Relaxed structures from a DFT study of a regular Al-O bond near the interface of Al2O3 on GaN(0001)

They can include metastable forms and reference structures, such as a clean host or a free molecule. Learned potentials proposed many of the starting structures, and made any amorphous part.

A reaction's end (Al52Ga75H6N75O80), relaxed in r2SCAN:
288
Lattice="11.4785 0 0 -0.4415 11.47 0 -0.3313 -0.3754 23.6772" pbc="T T T"
N 7.862 5.497 0.039
N 0.796 10.092 0.04
N 8.738 2.456 0.105
N 2.524 4.003 0.096
N 10.952 4.79 0.127
N 6.538 0.175 0.23
N 0.334 1.69 0.191
N 4.752 6.263 0.159
N 1.684 7.062 0.248
N 6.967 8.555 0.153
N 3.909 9.367 0.187
N 10.05 7.833 0.289
N 9.155 10.888 0.291
Ga 5.156 1.485 0.672
Ga 2.155 2.191 0.708
Ga 7.354 3.737 0.669
Ga 2.546 10.626 0.742
Ga 8.299 0.734 0.847
Ga 10.47 3.01 0.764
Ga 4.313 4.471 0.75
Ga 1.221 5.245 0.803
Ga 9.575 6.007 0.802
Ga 6.554 6.75 0.768
Ga 3.484 7.573 0.806
Ga 0.344 8.361 0.83
Ga 5.671 9.829 0.823
Ga 10.967 11.339 0.798
Ga 8.687 9.081 0.884
N 5.177 1.447 2.664
N 2.103 2.204 2.677
N 10.493 2.975 2.717
N 7.388 3.73 2.671
N 4.3 4.492 2.712
N 1.22 5.266 2.744
N 6.522 6.789 2.728
N 3.43 7.565 2.746
N 2.533 10.627 2.707
N 10.947 11.38 2.74
N 8.28 0.697 2.776
N 9.603 6.018 2.752
N 0.347 8.335 2.767
N 8.716 9.093 2.807
N 5.642 9.86 2.76
Ga 3.424 0.94 3.342
Ga 5.632 3.219 3.332
Ga 6.5 0.19 3.363
Ga 0.343 1.703 3.359
Ga 8.719 2.489 3.369
Ga 2.541 3.979 3.358
Ga 10.932 4.75 3.382
Ga 7.83 5.5 3.355
Ga 4.753 6.275 3.352
Ga 1.666 7.048 3.386
Ga 10.051 7.805 3.385
Ga 6.947 8.57 3.397
Ga 3.861 9.36 3.361
Ga 0.788 10.117 3.398
Ga 9.171 10.889 3.391
N 6.504 0.187 5.314
N 3.408 0.942 5.304
N 0.332 1.699 5.318
N 8.727 2.476 5.328
N 5.627 3.228 5.295
N 2.526 3.985 5.317
N 10.926 4.747 5.335
N 7.829 5.516 5.307
N 4.742 6.29 5.306
N 1.648 7.044 5.334
N 10.043 7.809 5.336
N 6.947 8.588 5.339
N 3.848 9.361 5.312
N 0.768 10.113 5.342
N 9.17 10.887 5.339
Ga 5.171 1.452 5.946
Ga 4.297 4.501 5.928
Ga 6.511 6.795 5.942
Ga 3.417 7.571 5.938
Ga 5.615 9.873 5.944
Ga 11.374 -0.077 5.985
Ga 8.275 0.686 5.957
Ga 2.086 2.206 5.976
Ga 10.494 2.966 5.985
Ga 7.389 3.739 5.953
Ga 1.207 5.26 5.977
Ga 9.592 6.02 5.953
Ga 0.328 8.325 5.973
Ga 8.724 9.099 5.959
Ga 2.53 10.634 5.968
N -0.098 -0.083 7.943
N 8.277 0.676 7.911
N 5.157 1.455 7.895
N 2.07 2.209 7.941
N 7.389 3.74 7.906
N 4.286 4.512 7.878
N 1.19 5.26 7.944
N 9.578 6.013 7.9
N 6.511 6.814 7.887
N 3.406 7.581 7.884
N 0.319 8.32 7.924
N 8.728 9.105 7.907
N 5.601 9.886 7.889
N 2.513 10.64 7.92
N 10.501 2.954 7.953
Ga 6.497 0.198 8.535
Ga 8.716 2.458 8.545
Ga 5.611 3.238 8.508
Ga 4.737 6.306 8.485
Ga 1.655 7.055 8.54
Ga 10.023 7.789 8.535
Ga 6.94 8.62 8.495
Ga 3.839 9.366 8.531
Ga 3.401 0.946 8.577
Ga 0.329 1.671 8.645
Ga 2.538 3.989 8.552
Ga 10.883 4.758 8.581
Ga 7.813 5.532 8.553
Ga 0.765 10.095 8.588
Ga 9.175 10.887 8.571
N 5.602 3.256 10.447
N 4.732 6.329 10.411
N 6.93 8.669 10.426
N 6.483 0.238 10.477
N 3.381 0.959 10.536
N 8.718 2.461 10.487
N 2.555 3.997 10.519
N 7.767 5.544 10.515
N 1.668 7.038 10.502
N 9.999 7.758 10.47
N 3.82 9.38 10.475
N 9.202 10.889 10.529
N 10.847 4.761 10.559
N 0.773 10.036 10.553
N 0.327 1.63 10.668
Ga 1.187 5.257 11.039
Ga 8.713 9.103 11.027
Ga 5.156 1.502 11.124
Ga 10.455 2.946 11.147
Ga 7.369 3.732 11.057
Ga 4.34 4.568 11.064
Ga 6.457 6.88 11.064
Ga 3.435 7.593 11.086
Ga 0.286 8.232 11.124
Ga 5.595 9.929 11.072
Ga 8.262 0.672 11.174
Ga 2.098 2.242 11.231
Ga 2.512 10.632 11.173
Ga 9.493 6.04 11.266
Ga -0.528 11.246 11.323
H 8.286 0.615 12.709
O 6.427 7.431 12.824
O 7.303 3.363 12.883
O 4.732 4.723 12.913
O 1.062 5.161 12.872
O 3.745 7.504 12.911
O 0.046 7.813 12.93
O 8.914 8.954 12.865
O 5.233 10.08 12.88
O 4.963 1.704 12.982
O 2.527 10.978 13.031
O 1.841 2.568 13.091
O 10.385 3.058 13.081
O 8.908 6.126 13.1
O -0.21 10.609 13.176
Al 7.985 7.662 13.643
Al 5.618 3.254 13.749
Al 4.618 -0.188 13.818
Al 0.459 3.733 13.806
Al 5.124 8.477 13.824
Al 8.73 2.911 13.882
Al 3.984 6.043 13.941
Al 10.394 9.042 13.928
Al 0.771 6.539 14.032
Al 1.621 -0.095 14.234
Al 2.774 2.599 14.628
O 8.687 1.34 14.75
H 1.222 8.601 14.694
O -0.349 5.293 14.834
O 2.402 6.127 14.818
Al 9.265 5.756 14.886
O 6.875 8.674 14.86
O 4.142 3.683 15.017
O 9.472 7.625 15.026
O 4.053 9.531 14.973
O 5.636 0.412 15.108
O 0.4 0.854 15.136
O 3.182 0.953 15.092
O 5.01 6.933 15.059
O 8.958 4.027 15.183
O 0.561 8.099 15.193
O 9.485 10.195 15.181
O 6.644 2.964 15.251
H 2.501 9.929 15.299
Al 10.142 0.465 15.373
O 1.27 3.244 15.42
Al 7.088 1.183 15.647
O 7.454 5.934 15.627
O 1.585 10.225 15.589
Al 7.961 9.636 15.923
Al 6.459 7.336 16.11
Al 7.464 4.22 16.313
Al 4.563 0.849 16.522
Al -0.218 4.988 16.624
Al 2.395 6.393 16.574
O 7.364 11.123 16.592
Al 0.58 1.955 16.662
Al 4.067 9.15 16.686
Al 4.412 3.965 16.765
O 10.322 1.328 16.889
O 9.693 5.843 16.927
O 2.63 8.114 16.937
Al 1.037 9.039 16.871
Al 9.603 7.622 17.016
O 7.959 8.281 17.071
O 0.797 6.223 17.171
O 6.204 1.448 17.259
O 3.854 2.368 17.279
O 5.969 4.525 17.413
O 5.342 8.074 17.365
O 10.796 8.912 17.379
O -0.15 3.472 17.528
O 3.308 5.181 17.467
O 4.001 10.758 17.482
O 8.529 3.807 17.776
Al 9.619 2.459 18.045
Al 7.206 0.371 18.12
O 1.542 1.367 18.072
O 1.578 9.815 18.494
Al 9.063 5.363 18.69
O 8.524 1.215 18.817
Al 3.291 2.317 18.955
O 9.72 7.234 18.966
Al 5.083 7.682 19.08
Al 10.306 9.302 19.085
Al 1.561 -0.044 19.183
Al 5.905 4.645 19.245
O 2.113 3.664 19.328
O 8.709 10.113 19.349
O 5.939 10.788 19.265
O -0.603 11.012 19.292
Al 0.302 3.478 19.423
Al 2.947 5.3 19.391
Al 4.118 10.662 19.376
O 10.611 2.17 19.547
O 10.695 4.954 19.457
O 4.666 6.021 19.465
O 3.776 8.825 19.468
O 3.4 0.606 19.599
O 1.722 6.636 19.551
Al 9.895 0.491 19.697
O 4.79 3.281 19.676
O 7.557 5.212 19.715
Al 1.966 8.438 19.67
Al -0.163 6.656 19.787
O 6.521 8.081 19.942
Al 7.144 9.67 19.865
O 0.12 8.49 20.072
O 1.582 -0.276 21.136
O 6.728 2.08 21.343
O 0.545 3.643 21.328
O 3.07 5.097 21.312
O 3.992 10.641 21.339
O 9.337 0.619 21.427
O 5.824 4.765 21.52
O 10.791 6.319 21.545
O 2.044 8.668 21.488
O 3.401 2.279 21.562
Al 5.234 2.933 21.557
O 8.969 3.85 21.586
O 7.259 9.75 21.636
Al 3.161 0.458 21.682
Al 7.619 5.131 21.655
O 8.035 6.92 21.733
O 4.842 7.646 21.754
O 10.042 9.266 21.75
Al 0.479 9.598 21.764
Al 8.349 2.124 21.89
Al 2.239 3.634 21.892
Al 10.608 4.529 21.921
Al 6.643 8.066 21.892
Al 4.492 5.894 21.968
Al 3.676 9.012 22.006
Al 9.646 7.527 22.137
Al 8.775 10.472 22.152
H -0.017 1.291 22.846
H 6.239 -0.227 22.886
H 1.344 6.713 22.904
N 5.258 2.866 23.648
N 3.089 0.512 23.658

A reaction's end (Al52Ga75H6N75O80), relaxed in r2SCAN:
288
Lattice="11.4785 0 0 -0.4415 11.47 0 -0.3313 -0.3754 23.6772" pbc="T T T"
N 7.859 5.499 0.043
N 0.794 10.085 0.022
N 8.739 2.457 0.099
N 2.529 4.012 0.076
N 10.947 4.79 0.133
N 6.535 0.176 0.222
N 0.334 1.693 0.181
N 4.747 6.271 0.162
N 6.961 8.559 0.153
N 3.901 9.366 0.188
N 1.682 7.065 0.253
N 10.038 7.838 0.291
N 9.156 10.89 0.287
Ga 5.153 1.487 0.663
Ga 2.155 2.201 0.692
Ga 7.354 3.739 0.668
Ga 4.311 4.476 0.746
Ga 2.54 10.63 0.734
Ga 8.296 0.736 0.838
Ga 10.47 3.012 0.763
Ga 1.222 5.247 0.797
Ga 9.571 6.011 0.805
Ga 6.551 6.754 0.769
Ga 3.478 7.574 0.815
Ga 0.337 8.36 0.827
Ga 5.665 9.833 0.819
Ga 10.971 11.341 0.785
Ga 8.681 9.086 0.884
N 5.175 1.456 2.653
N 2.105 2.217 2.662
N 10.494 2.985 2.713
N 7.387 3.74 2.667
N 4.3 4.503 2.707
N 1.221 5.276 2.739
N 6.519 6.797 2.728
N 2.532 10.634 2.699
N 10.95 11.389 2.728
N 8.278 0.706 2.764
N 9.604 6.027 2.753
N 3.429 7.572 2.751
N 0.346 8.341 2.763
N 8.714 9.101 2.805
N 5.638 9.867 2.753
Ga 3.422 0.95 3.329
Ga 0.347 1.714 3.346
Ga 5.63 3.229 3.325
Ga 6.497 0.198 3.352
Ga 8.719 2.499 3.358
Ga 2.542 3.991 3.355
Ga 10.936 4.762 3.378
Ga 7.83 5.511 3.353
Ga 4.752 6.284 3.357
Ga 1.665 7.056 3.39
Ga 10.051 7.815 3.385
Ga 6.944 8.579 3.393
Ga 3.859 9.367 3.36
Ga 0.788 10.124 3.391
Ga 9.172 10.9 3.376
N 6.502 0.198 5.3
N 3.409 0.957 5.288
N 0.337 1.721 5.303
N 8.729 2.494 5.313
N 5.626 3.244 5.286
N 2.528 4.006 5.314
N 10.935 4.77 5.331
N 7.833 5.534 5.305
N 4.742 6.305 5.312
N 1.651 7.059 5.34
N 10.049 7.824 5.336
N 6.946 8.601 5.333
N 3.849 9.368 5.311
N 0.77 10.124 5.335
N 9.17 10.903 5.32
Ga 8.274 0.704 5.934
Ga 5.171 1.466 5.932
Ga 7.39 3.755 5.939
Ga 4.299 4.517 5.932
Ga 6.513 6.81 5.943
Ga 8.724 9.116 5.942
Ga 5.615 9.885 5.939
Ga 11.374 -0.056 5.961
Ga 2.093 2.226 5.964
Ga 10.496 2.99 5.969
Ga 1.213 5.279 5.989
Ga 9.597 6.035 5.954
Ga 3.417 7.582 5.954
Ga 0.333 8.339 5.979
Ga 2.535 10.649 5.954
N -0.099 -0.047 7.909
N 8.274 0.701 7.88
N 5.158 1.47 7.876
N 2.085 2.238 7.926
N 10.502 2.996 7.931
N 7.39 3.76 7.887
N 4.291 4.532 7.882
N 9.588 6.032 7.905
N 6.516 6.831 7.888
N 3.405 7.59 7.91
N 0.328 8.341 7.938
N 8.727 9.129 7.885
N 5.602 9.898 7.884
N 2.524 10.656 7.899
N 1.204 5.287 7.964
Ga 6.5 0.217 8.516
Ga 8.72 2.479 8.516
Ga 5.617 3.248 8.494
Ga 7.819 5.544 8.542
Ga 4.749 6.318 8.502
Ga 10.016 7.82 8.523
Ga 6.947 8.639 8.489
Ga 3.839 9.384 8.535
Ga 9.173 10.916 8.535
Ga 3.405 0.96 8.561
Ga 0.334 1.714 8.6
Ga 2.548 4.011 8.572
Ga 10.902 4.784 8.596
Ga 1.654 7.075 8.588
Ga 0.769 10.142 8.557
N 8.723 2.483 10.449
N 5.616 3.251 10.424
N 4.758 6.333 10.439
N 6.945 8.688 10.419
N 6.488 0.251 10.453
N 3.384 0.96 10.514
N 2.577 4.02 10.548
N 7.783 5.548 10.503
N 9.983 7.801 10.455
N 3.82 9.392 10.484
N 0.768 10.128 10.503
N 9.196 10.936 10.475
N 0.335 1.714 10.587
N 10.882 4.796 10.591
N 1.654 7.077 10.594
Ga 7.375 3.733 11.043
Ga 8.719 9.167 11.036
Ga 5.606 9.947 11.048
Ga 5.154 1.497 11.116
Ga 10.445 2.97 11.122
Ga 4.379 4.554 11.074
Ga 1.215 5.272 11.145
Ga 6.502 6.9 11.068
Ga 3.464 7.606 11.104
Ga 0.253 8.352 11.07
Ga -0.099 -0.094 11.233
Ga 8.262 0.7 11.15
Ga 2.11 2.238 11.205
Ga 9.513 6.069 11.219
Ga 2.505 10.651 11.182
H 8.293 0.638 12.683
O 6.573 7.434 12.839
O 4.917 1.69 12.943
O 7.319 3.303 12.85
O 4.89 4.655 12.923
O 3.921 7.471 12.924
O -0.13 8.384 12.869
O 8.885 9.163 12.892
O 5.314 10.059 12.862
O 1.21 4.948 12.976
O 8.988 6.186 13.049
O 1.834 2.355 13.08
O 10.359 2.952 13.058
O 2.516 10.863 13.057
O -0.356 11.048 13.083
H 0.753 8.115 13.445
Al 8.149 7.753 13.641
Al 5.646 3.136 13.75
Al 0.463 3.481 13.785
H 2.515 7.78 13.755
Al 5.319 8.485 13.831
Al 8.697 2.871 13.895
Al 4.318 6.011 13.902
Al 10.423 9.539 13.871
Al 4.156 11.059 13.891
O 1.627 7.609 14.137
Al 1.573 -0.194 14.284
Al 1.238 5.947 14.477
Al 2.81 2.403 14.592
O 8.666 1.315 14.77
O -0.361 5.053 14.785
Al 9.353 5.722 14.762
O 2.961 5.652 14.948
O 6.987 8.708 14.868
O 4.221 9.493 14.944
O 4.25 3.338 15.029
O 9.577 7.58 15.01
O 5.574 0.462 15.086
O 5.203 6.958 15.058
O 3.066 0.733 15.192
O 0.412 0.908 15.207
O 6.739 2.953 15.228
O 8.951 4.042 15.152
O 0.688 9.835 15.241
O 9.442 10.304 15.24
Al 10.161 0.568 15.404
O 1.37 3.188 15.397
Al 7.052 1.181 15.656
O 7.584 5.968 15.741
Al 7.952 9.721 15.966
Al 6.576 7.379 16.146
Al 7.494 4.238 16.306
O 0.991 6.228 16.399
Al 4.511 0.845 16.526
Al 2.702 6.416 16.535
Al -0.174 4.971 16.594
Al 4.086 9.18 16.636
O 7.276 11.149 16.638
Al 0.618 1.993 16.704
Al 4.378 3.881 16.74
Al 9.635 7.632 16.823
O 2.621 8.17 16.833
Al 1.031 9.16 16.81
O 10.305 1.46 16.902
O 9.879 5.902 17.066
O 8.031 8.332 17.078
O 6.144 1.485 17.259
O 3.781 2.328 17.331
O 5.945 4.485 17.368
O 5.353 8.078 17.355
O 10.869 8.74 17.416
O 3.322 5.131 17.549
O 3.991 10.754 17.473
O 0.001 3.549 17.575
O 8.566 3.878 17.777
O 1.496 1.376 18.147
Al 9.557 2.483 18.1
Al 7.132 0.421 18.151
O 1.584 9.851 18.435
Al 9.09 5.435 18.743
O 8.484 1.226 18.831
Al 3.304 2.315 19.028
Al 5.088 7.69 19.075
Al 10.243 9.199 19.096
Al 1.517 -0.054 19.198
Al 5.899 4.647 19.198
O 9.68 7.258 19.181
O 8.676 10.114 19.327
O 5.901 10.809 19.286
O -0.637 10.952 19.255
O 2.127 3.655 19.419
Al 2.947 5.298 19.404
O 1.653 6.627 19.367
O 3.752 8.808 19.422
Al 4.089 10.647 19.371
O 10.585 2.17 19.547
Al 0.308 3.464 19.452
O 10.708 4.961 19.527
O 4.672 6.031 19.468
O 3.397 0.591 19.619
Al 1.948 8.44 19.618
Al 9.878 0.459 19.672
O 4.809 3.288 19.684
O 7.537 5.216 19.713
Al -0.19 6.673 19.885
O 6.516 8.102 19.939
Al 7.117 9.698 19.876
O 0.146 8.51 20.086
O 1.571 -0.298 21.121
O 6.733 2.076 21.339
O 3.033 5.158 21.31
O 3.975 10.613 21.334
O 9.337 0.611 21.411
O 0.527 3.61 21.355
O 3.405 2.285 21.543
O 5.806 4.766 21.548
O 2.053 8.62 21.456
Al 5.248 2.939 21.567
O 8.959 3.856 21.586
O 10.825 6.327 21.621
O 7.25 9.76 21.643
Al 3.158 0.449 21.666
Al 7.599 5.128 21.66
O 8.017 6.913 21.741
O 4.842 7.65 21.747
O 10.027 9.255 21.734
Al 0.48 9.569 21.746
Al 8.354 2.121 21.884
Al 2.236 3.644 21.864
Al 10.602 4.524 21.93
Al 6.638 8.072 21.894
Al 4.485 5.905 21.975
Al 3.664 8.996 22.013
Al 9.625 7.525 22.139
Al 8.775 10.471 22.149
H -0.021 1.302 22.837
H 6.237 -0.228 22.878
H 1.345 6.716 22.91
N 3.085 0.514 23.641
N 5.258 2.868 23.645

A reaction's end (Al52Ga75H6N75O80), relaxed in r2SCAN:
288
Lattice="11.4785 0 0 -0.4415 11.47 0 -0.3313 -0.3754 23.6772" pbc="T T T"
N 7.872 5.506 0.037
N 0.796 10.098 0.034
N 8.747 2.462 0.104
N 2.532 4.009 0.081
N 10.96 4.793 0.119
N 6.971 8.562 0.146
N 6.543 0.181 0.226
N 0.341 1.694 0.186
N 4.756 6.272 0.158
N 1.69 7.069 0.245
N 3.913 9.376 0.19
N 10.054 7.84 0.287
N 9.158 10.893 0.281
Ga 5.165 1.492 0.671
Ga 2.161 2.2 0.702
Ga 7.364 3.745 0.667
Ga 4.317 4.478 0.747
Ga 2.548 10.635 0.74
Ga 8.304 0.739 0.845
Ga 10.48 3.016 0.762
Ga 1.229 5.25 0.796
Ga 9.585 6.011 0.799
Ga 6.562 6.757 0.765
Ga 3.488 7.58 0.809
Ga 0.349 8.366 0.828
Ga 5.677 9.836 0.823
Ga 10.969 11.346 0.794
Ga 8.691 9.088 0.881
N 5.184 1.449 2.659
N 2.112 2.208 2.67
N 10.503 2.979 2.713
N 7.396 3.734 2.666
N 4.307 4.496 2.708
N 1.228 5.271 2.737
N 9.614 6.021 2.748
N 6.529 6.793 2.724
N 3.437 7.569 2.746
N 2.539 10.63 2.703
N 10.954 11.382 2.735
N 8.287 0.699 2.771
N 0.355 8.339 2.763
N 8.723 9.097 2.803
N 5.648 9.863 2.758
Ga 3.431 0.943 3.339
Ga 5.64 3.222 3.326
Ga 7.84 5.504 3.349
Ga 4.761 6.279 3.35
Ga 6.507 0.193 3.361
Ga 0.352 1.705 3.355
Ga 8.728 2.492 3.362
Ga 2.547 3.983 3.355
Ga 10.943 4.754 3.38
Ga 1.673 7.051 3.387
Ga 10.059 7.809 3.383
Ga 6.954 8.574 3.397
Ga 3.866 9.364 3.363
Ga 0.795 10.12 3.398
Ga 9.179 10.891 3.39
N 6.511 0.185 5.31
N 3.416 0.939 5.299
N 0.342 1.697 5.312
N 8.738 2.474 5.318
N 5.638 3.226 5.286
N 2.532 3.986 5.314
N 10.939 4.75 5.333
N 7.841 5.517 5.299
N 4.749 6.292 5.303
N 1.657 7.046 5.335
N 10.056 7.811 5.331
N 6.955 8.589 5.337
N 3.855 9.36 5.314
N 0.778 10.112 5.342
N 9.18 10.887 5.337
Ga 8.282 0.686 5.95
Ga 5.178 1.45 5.943
Ga 7.402 3.739 5.942
Ga 4.308 4.5 5.918
Ga 9.603 6.023 5.95
Ga 6.522 6.793 5.935
Ga 3.424 7.571 5.944
Ga 5.621 9.872 5.946
Ga 11.385 -0.078 5.987
Ga 2.097 2.204 5.971
Ga 10.505 2.966 5.976
Ga 1.219 5.265 5.983
Ga 0.337 8.326 5.978
Ga 8.735 9.097 5.956
Ga 2.538 10.633 5.975
N -0.085 -0.087 7.944
N 8.282 0.673 7.9
N 5.162 1.447 7.89
N 2.085 2.203 7.934
N 10.513 2.954 7.939
N 7.407 3.736 7.89
N 4.301 4.506 7.861
N 9.594 6.017 7.895
N 6.525 6.804 7.877
N 3.412 7.576 7.894
N 0.329 8.321 7.931
N 8.74 9.097 7.903
N 5.606 9.879 7.892
N 2.52 10.633 7.927
N 1.207 5.267 7.955
Ga 6.503 0.196 8.535
Ga 8.73 2.452 8.534
Ga 5.628 3.231 8.492
Ga 2.558 3.982 8.539
Ga 7.832 5.524 8.543
Ga 4.75 6.295 8.474
Ga 6.95 8.609 8.481
Ga 3.843 9.361 8.546
Ga 3.409 0.938 8.588
Ga 0.342 1.674 8.636
Ga 10.893 4.755 8.572
Ga 1.661 7.068 8.569
Ga 10.038 7.789 8.55
Ga 0.774 10.09 8.609
Ga 9.181 10.884 8.557
N 5.63 3.243 10.416
N 4.754 6.307 10.395
N 6.938 8.644 10.408
N 6.485 0.227 10.478
N 3.384 0.94 10.549
N 8.737 2.45 10.472
N 2.583 3.987 10.499
N 10.864 4.759 10.545
N 7.802 5.527 10.502
N 10.012 7.761 10.488
N 3.821 9.367 10.498
N 9.2 10.884 10.504
N 0.341 1.643 10.647
N 1.668 7.062 10.552
N 0.778 10.032 10.577
Ga 7.389 3.717 11.043
Ga 1.212 5.246 10.988
Ga 6.486 6.848 11.04
Ga 8.709 9.103 11.017
Ga 5.612 9.909 11.039
Ga 5.16 1.502 11.14
Ga 10.468 2.947 11.14
Ga 4.371 4.542 11.052
Ga 3.468 7.567 11.102
Ga 8.27 0.666 11.164
Ga 2.115 2.24 11.235
Ga 0.269 8.248 11.222
Ga 2.513 10.626 11.214
Ga 9.52 6.034 11.271
Ga -0.535 11.275 11.289
H 8.308 0.601 12.696
O 1.125 5.179 12.815
O 6.544 7.336 12.811
O 4.937 1.804 12.941
O 7.346 3.371 12.869
O 4.8 4.679 12.893
O 3.937 7.364 12.891
O 8.849 9.005 12.864
O 5.329 9.947 12.862
O -0.17 7.824 13.043
O 1.852 2.59 13.08
O 10.407 3.084 13.068
O 8.972 6.115 13.117
O -0.28 10.689 13.109
O 2.548 10.913 13.108
Al 8.07 7.627 13.645
Al 5.643 3.241 13.721
Al 0.491 3.767 13.788
Al 5.301 8.318 13.79
Al 8.753 2.924 13.878
Al 0.942 6.576 13.912
Al 10.325 9.206 13.882
Al 4.2 10.909 13.883
Al 4.069 5.914 13.964
O 1.885 8.168 14.057
H 2.834 8.237 14.235
Al 1.565 -0.17 14.317
Al 2.757 2.542 14.626
H 1.457 8.949 14.593
O 8.635 1.343 14.73
O -0.271 5.349 14.781
O 2.501 5.923 14.841
Al 9.361 5.762 14.886
O 6.925 8.602 14.854
O 4.191 9.374 14.925
O 4.15 3.612 15.018
O 5.502 0.422 15.05
O 0.339 0.91 15.085
O 5.091 6.817 15.073
O 9.58 7.666 15.063
O 6.667 2.972 15.229
O 9.022 4.028 15.185
O 9.422 10.245 15.17
Al 10.105 0.509 15.35
O 2.972 0.89 15.254
O 1.265 3.266 15.412
O 0.924 9.901 15.409
Al 7.003 1.166 15.588
O 7.539 5.938 15.635
Al 7.944 9.628 15.926
Al 6.5 7.298 16.135
Al 7.493 4.224 16.285
Al 4.453 0.854 16.503
Al 2.435 6.414 16.538
O 7.261 11.097 16.547
Al 0.566 1.967 16.633
Al -0.145 5.004 16.572
Al 4.056 9.142 16.643
Al 4.39 3.966 16.756
O 10.291 1.362 16.87
O 9.755 5.84 16.931
O 2.572 8.178 16.861
O 0.79 6.363 16.999
Al 9.639 7.622 16.996
Al 1.043 9.202 16.994
O 7.979 8.274 17.079
O 6.128 1.433 17.204
O 3.817 2.388 17.315
O 5.325 8.059 17.344
O 5.963 4.538 17.382
O 10.818 8.897 17.423
O 3.939 10.74 17.435
O -0.117 3.508 17.522
O 3.292 5.199 17.485
O 8.52 3.824 17.769
Al 9.586 2.464 18.032
Al 7.147 0.378 18.074
O 1.462 1.355 18.07
O 1.606 9.879 18.561
Al 9.085 5.367 18.676
O 8.482 1.203 18.773
Al 3.36 2.354 19.019
O 9.719 7.238 18.987
Al 5.081 7.684 19.066
Al 10.264 9.277 19.12
Al 1.518 0.01 19.227
Al 5.925 4.661 19.213
O 5.888 10.794 19.229
O 8.673 10.118 19.331
Al 4.066 10.652 19.342
O -0.632 10.995 19.327
Al 0.304 3.46 19.398
O 2.131 3.663 19.351
Al 2.948 5.312 19.388
O 3.757 8.806 19.44
O 10.57 2.177 19.527
O 10.71 4.957 19.462
O 4.676 6.023 19.461
O 1.702 6.638 19.508
O 3.391 0.627 19.592
Al 9.856 0.488 19.67
O 4.837 3.295 19.684
O 7.567 5.224 19.706
Al 1.96 8.434 19.695
Al -0.173 6.66 19.806
O 6.51 8.101 19.933
Al 7.104 9.701 19.858
O 0.125 8.495 20.083
O 1.575 -0.249 21.152
O 6.736 2.082 21.348
O 0.542 3.624 21.318
O 3.066 5.122 21.307
O 3.973 10.635 21.316
O 9.321 0.624 21.408
O 3.416 2.295 21.541
O 5.831 4.78 21.535
O 2.042 8.671 21.497
Al 5.258 2.952 21.574
O 8.97 3.858 21.582
O 10.793 6.323 21.554
O 7.237 9.772 21.629
Al 3.168 0.469 21.682
Al 7.624 5.143 21.65
O 8.032 6.933 21.726
O 4.839 7.657 21.749
O 10.026 9.27 21.73
Al 0.473 9.612 21.765
Al 8.356 2.132 21.89
Al 2.239 3.644 21.873
Al 10.613 4.526 21.912
Al 6.64 8.079 21.885
Al 4.495 5.905 21.97
Al 3.676 9.019 22.015
Al 9.642 7.532 22.138
Al 8.763 10.481 22.142
H -0.009 1.297 22.841
H 6.248 -0.221 22.882
H 1.351 6.721 22.902
N 5.266 2.874 23.647
N 3.098 0.521 23.651
